Relaxed surfaces of Cs3Cu8Sb4 (C2/m)

Miller indices refer to the conventional cell with roughly a = 7.7 Å, b = 4.3 Å, c = 24.2 Å, beta = 99.4°. A slab's termination, or an adsorbate's site, needn't be the most stable one. Unless it was free, the lattice is the bulk crystal's, which may come from another functional.

A (001) slab (Cs3Cu8Sb4), relaxed in r2SCAN+rVV10:
15
Lattice="4.2808 0 0 2.1404 3.8085 0 0 0 35.234" pbc="T T F"
Cs 4.281 3.189 8.258
Sb 4.281 0.727 10.896
Cu 2.14 2.013 11.628
Cu 4.281 3.285 12.105
Cu 2.14 3.697 13.567
Cu 2.14 1.164 14.05
Sb 4.281 2.45 14.743
Cs 0 0 17.617
Sb 2.14 1.359 20.491
Cu 4.281 2.644 21.184
Cu 4.281 0.111 21.667
Cu 2.14 0.523 23.129
Cu 4.281 1.795 23.606
Sb 2.14 3.082 24.338
Cs 2.14 0.62 26.976
